Relaxed structures: P63/mmc Ti(10-10) on Fm-3m LiI(100)

4 cells of Ti(10-10) on 3 of LiI(100), with [1-210] along [001]; the film is strained by +1.9% and −3.5% in the plane and +0.3% along its normal. The learned potential PET-MAD placed the film on the substrate, for up to three pairs of terminations. DFT then relaxed up to 6 Å on each side of the interface, with the rest of the substrate held and the rest of the film rigid, and the same atoms of each slab alone.

The interface (I21Li21Ti40), relaxed in r2SCAN+rVV10:
82
Lattice="4.2215 4.2215 0 -8.443 4.2215 0 0 0 44.8" pbc="T T F"
I -2.106 2.107 6.951
I -6.327 6.328 6.951
I -2.106 6.328 6.951
Li -8.438 4.223 7.216
Li -4.216 4.223 7.216
Li 0.005 4.223 7.216
Li -2.097 2.118 9.879
Li -6.319 6.339 9.879
Li -2.097 6.339 9.879
I -8.44 4.219 10.011
I -4.218 4.219 10.011
I 0.003 4.219 10.011
Li 0 0 12.929
I -2.111 2.111 12.929
I 2.111 2.111 12.929
Li -4.221 4.221 12.929
Li 0 4.221 12.929
I -2.111 6.332 12.929
I 0 0 15.914
Li -2.111 2.111 15.914
Li 2.111 2.111 15.914
I -4.221 4.221 15.914
I 0 4.221 15.914
Li -2.111 6.332 15.914
Li 0 0 18.899
I -2.111 2.111 18.899
I 2.111 2.111 18.899
Li -4.221 4.221 18.899
Li 0 4.221 18.899
I -2.111 6.332 18.899
Li 2.112 2.118 21.747
Li -2.047 6.28 21.847
I 0.004 0.006 21.928
Li -2.163 2.174 21.859
I -4.219 4.231 21.886
I 0.008 4.225 21.886
I 2.119 2.121 24.712
Li -4.138 8.388 24.838
I -2.235 2.266 25.033
I -1.966 6.22 25.015
Li 0.267 4.003 25.372
Li -4.441 4.483 25.354
Ti -4.215 2.134 27.282
Ti -2.103 4.248 27.282
Ti 1.172 1.19 27.407
Ti 3.051 3.078 27.394
Ti -1.482 1.501 27.879
Ti -2.743 6.982 27.877
Ti 0.506 3.739 28.233
Ti -4.722 4.754 28.227
Ti -3.072 3.114 29.682
Ti -1.135 5.39 29.683
Ti 0.011 0.033 29.864
Ti 2.122 2.144 29.906
Ti -0.524 2.698 30.607
Ti -5.764 3.721 30.6
Ti 1.558 4.786 30.601
Ti -3.678 5.805 30.603
Ti 1.067 1.087 32.334
Ti -4.21 2.142 32.334
Ti 3.178 3.198 32.334
Ti -2.099 4.253 32.334
Ti -1.571 1.615 33.148
Ti 0.54 3.725 33.148
Ti -4.737 4.781 33.148
Ti -2.626 6.891 33.148
Ti 0.001 0.027 34.868
Ti 2.112 2.138 34.868
Ti -3.165 3.193 34.868
Ti -1.055 5.304 34.868
Ti -0.523 2.668 35.648
Ti -5.8 3.724 35.648
Ti 1.588 4.779 35.648
Ti -3.689 5.834 35.648
Ti 1.049 1.067 37.289
Ti -4.228 2.123 37.289
Ti 3.159 3.178 37.289
Ti -2.118 4.233 37.289
Ti -1.589 1.602 38.077
Ti 0.522 3.713 38.077
Ti -4.755 4.769 38.077
Ti -2.644 6.879 38.077

The strained slab of P63/mmc Ti(10-10) alone (Ti40), relaxed in r2SCAN+rVV10:
40
Lattice="4.2215 4.2215 0 -8.443 4.2215 0 0 0 24" pbc="T T F"
Ti 0.992 1.011 6.551
Ti 3.101 3.12 6.551
Ti -2.174 4.178 6.551
Ti -0.065 6.285 6.552
Ti -1.646 1.538 7.38
Ti 0.465 3.649 7.379
Ti -4.812 4.704 7.38
Ti -2.702 6.816 7.38
Ti 2.042 2.06 9.034
Ti -3.235 3.115 9.034
Ti 4.153 4.17 9.034
Ti -1.124 5.226 9.034
Ti -0.601 2.582 9.875
Ti -5.877 3.637 9.875
Ti 1.51 4.693 9.875
Ti -3.766 5.748 9.875
Ti 0.991 1.006 11.588
Ti 3.101 3.117 11.588
Ti -2.176 4.172 11.588
Ti -0.065 6.283 11.588
Ti -1.647 1.534 12.403
Ti 0.464 3.645 12.403
Ti -4.813 4.7 12.403
Ti -2.702 6.811 12.403
Ti 2.035 2.057 14.122
Ti -3.242 3.113 14.122
Ti 4.146 4.168 14.122
Ti -1.131 5.223 14.122
Ti -0.599 2.588 14.902
Ti -5.876 3.643 14.902
Ti 1.511 4.699 14.902
Ti -3.765 5.754 14.902
Ti 0.972 0.987 16.544
Ti 3.083 3.098 16.544
Ti -2.194 4.153 16.544
Ti -0.083 6.264 16.544
Ti -1.665 1.522 17.331
Ti 0.446 3.633 17.331
Ti -4.831 4.688 17.331
Ti -2.72 6.799 17.331
